Relaxed point defects in Ga3AlN4 (Pm)

Each is one defect in a periodic cell, named by the atoms that it adds and removes. Nearby atoms may have rearranged, and its site needn't be the most stable one. Unless it was free, the lattice is the bulk crystal's, which may come from another functional.

Rh in place of one Ga atom (Al8Ga23N32Rh, charge -2, atomic moments summing to 1.8 μB), loosely relaxed in HSE06:
64
Lattice="-5.1353 6.3268 -5.4771 -5.1353 -6.3268 -5.4771 -5.1427 6.3268 5.4768" pbc="T T T"
N -8.372 -1.711 -8.403
N -8.371 1.712 -8.402
Ga -10.245 1.576 -8.255
Ga -7.708 -3.107 -7.331
Ga -7.708 3.109 -7.332
N -10.891 3.158 -7.314
Rh -7.796 -0.002 -7.072
Ga -5.161 0.001 -5.504
Ga -10.273 3.158 -5.488
N -8.312 3.171 -5.452
N -8.313 6.327 -5.461
N -8.438 0.001 -5.074
N -5.827 -4.751 -4.609
Al -7.709 -1.591 -4.562
N -5.805 -1.591 -4.567
N -10.982 1.605 -4.574
Al -7.709 1.593 -4.561
N -5.806 1.592 -4.567
Al -12.851 4.742 -4.604
N -10.95 4.744 -4.604
Al -7.711 4.748 -4.596
N -5.827 4.753 -4.609
N -8.313 -1.624 -2.754
Ga -5.121 -1.59 -2.758
N -3.177 -1.569 -2.775
Ga -10.262 1.594 -2.774
N -8.312 1.626 -2.754
Ga -5.121 1.591 -2.757
N -3.177 1.57 -2.775
N -8.307 4.742 -2.818
Ga -10.285 4.761 -2.769
Ga -5.111 4.753 -2.778
Ga -10.284 7.894 -2.769
N -8.306 7.913 -2.818
Ga -7.715 0.001 -1.869
N -10.722 6.328 -1.853
N -5.758 0.001 -1.849
Ga -2.559 0.001 -1.844
N -10.896 3.166 -1.845
Ga -7.699 3.193 -1.836
N -5.756 3.17 -1.837
Ga -7.741 6.328 -1.839
N -5.776 6.328 -1.836
N -10.895 9.489 -1.845
Ga -7.699 9.463 -1.836
Ga -10.27 0.001 -0.018
N -8.31 0.001 -0.007
Ga -5.145 0.001 -0.013
Ga -10.276 3.165 -0.014
N -8.316 3.188 -0.002
Ga -5.137 3.17 -0.011
N -3.177 3.157 0.026
N -8.3 6.328 0.046
Ga -5.163 6.327 0.022
Ga -10.277 9.49 -0.014
N -8.316 9.467 -0.002
Al -7.716 1.587 0.874
N -5.815 1.584 0.873
Al -2.576 1.581 0.882
Al -7.73 4.741 0.91
N -5.846 4.724 0.903
Al -7.73 7.915 0.91
Ga -5.126 4.734 2.703
N -5.746 6.328 3.62

Rh in place of one Ga atom (Al8Ga23N32Rh, charge -4), relaxed in HSE06:
64
Lattice="-5.1353 6.3268 -5.4771 -5.1353 -6.3268 -5.4771 -5.1427 6.3268 5.4768" pbc="T T T"
N -8.388 -1.878 -8.606
N -8.387 1.707 -8.359
Ga -10.252 1.567 -8.237
Ga -7.712 3.114 -7.33
N -10.887 3.182 -7.323
Ga -7.693 -2.983 -7.232
Rh -8.038 -0.522 -6.997
Ga -10.158 -0.062 -5.601
Ga -5.201 0.011 -5.488
Ga -10.264 3.141 -5.493
N -8.308 6.304 -5.455
N -8.299 3.194 -5.449
N -8.355 0.123 -5.002
Al -7.723 -1.571 -4.722
Al -12.821 4.726 -4.707
N -5.815 -4.756 -4.607
N -5.798 -1.599 -4.562
N -10.958 1.586 -4.601
N -5.779 1.638 -4.555
N -10.93 4.749 -4.627
Al -7.695 4.753 -4.572
N -5.821 4.77 -4.582
Al -7.674 1.668 -4.514
N -8.3 -1.608 -2.81
Ga -5.115 -1.577 -2.766
N -3.165 -1.558 -2.765
Ga -10.256 1.591 -2.803
N -3.146 1.584 -2.756
N -8.344 4.739 -2.813
Ga -10.335 4.768 -2.756
Ga -10.323 7.899 -2.76
N -8.36 7.917 -2.822
Ga -5.075 1.641 -2.749
N -8.303 1.665 -2.725
Ga -5.032 4.832 -2.642
Ga -7.703 0.013 -1.917
N -5.741 0.025 -1.861
N -5.953 6.406 -1.871
Ga -7.698 9.468 -1.904
Ga -2.545 0.021 -1.84
N -10.867 3.146 -1.84
Ga -7.693 3.221 -1.808
N -5.761 3.184 -1.816
N -10.717 6.338 -1.833
Ga -7.853 6.347 -1.817
N -10.899 9.511 -1.84
N -8.294 9.449 -0.081
Ga -10.261 -0.009 -0.008
N -8.297 0.012 -0.041
Ga -5.138 0.014 -0.016
Ga -10.269 3.165 -0.008
N -8.307 3.197 0.028
Ga -5.124 3.172 0.004
Ga -10.248 9.532 0.002
N -3.205 3.035 0.115
N -8.339 6.336 0.085
Al -2.568 1.528 0.918
Al -7.735 1.579 0.91
N -5.844 1.574 0.882
N -5.836 4.739 0.896
Al -7.716 4.764 0.919
Al -7.707 7.929 0.915
Ga -5.108 4.748 2.681
N -5.729 6.33 3.621

Rh in place of one Ga atom (Al8Ga23N32Rh, charge -3, atomic moments summing to 0.9 μB), relaxed in HSE06:
64
Lattice="-5.1353 6.3268 -5.4771 -5.1353 -6.3268 -5.4771 -5.1427 6.3268 5.4768" pbc="T T T"
N -8.549 -1.897 -8.577
N -8.376 1.715 -8.351
Ga -10.234 1.571 -8.234
Ga -12.83 3.155 -7.363
Ga -7.675 -2.988 -7.253
Rh -7.699 -0.491 -7.298
Ga -7.709 3.123 -7.327
N -10.889 3.169 -7.312
Ga -10.237 0.016 -5.486
Ga -10.273 3.162 -5.481
N -8.326 6.327 -5.453
Ga -5.127 0.021 -5.447
N -8.315 3.176 -5.45
N -8.366 0.068 -5.225
Al -7.7 -1.552 -4.691
N -5.827 -4.754 -4.589
N -5.789 -1.584 -4.555
N -10.967 1.604 -4.575
Al -7.697 1.607 -4.567
N -10.953 4.747 -4.599
Al -12.857 4.751 -4.642
Al -7.747 4.751 -4.584
N -5.875 4.764 -4.626
N -5.792 1.622 -4.547
N -8.297 -1.592 -2.817
Ga -5.114 -1.582 -2.75
N -3.167 -1.556 -2.764
Ga -10.255 1.583 -2.774
N -8.307 1.615 -2.773
N -8.335 4.748 -2.8
Ga -5.205 4.758 -2.776
N -8.312 7.906 -2.808
Ga -5.089 1.631 -2.736
N -3.151 1.596 -2.747
Ga -10.374 4.787 -2.715
Ga -10.287 7.91 -2.747
Ga -7.701 0.006 -1.887
N -5.746 0.017 -1.843
Ga -2.556 0.023 -1.836
N -10.843 3.124 -1.825
Ga -7.735 3.189 -1.825
N -5.797 3.171 -1.808
Ga -7.77 6.332 -1.812
N -5.811 6.342 -1.825
N -10.682 6.379 -1.776
N -10.891 9.51 -1.84
N -8.299 9.469 -0.06
Ga -10.278 0.003 -0.013
N -8.316 0.017 -0.027
Ga -5.152 0.01 0
Ga -10.263 3.163 0.009
N -8.304 3.187 0.027
Ga -5.149 3.166 0.009
Ga -10.259 9.514 -0.004
N -3.213 3.111 0.09
N -8.286 6.34 0.086
Al -7.728 1.575 0.924
N -5.832 1.58 0.901
Al -2.581 1.566 0.903
N -5.824 4.749 0.9
Al -7.71 4.752 0.924
Al -7.718 7.946 0.93
Ga -5.109 4.746 2.698
N -5.743 6.324 3.625
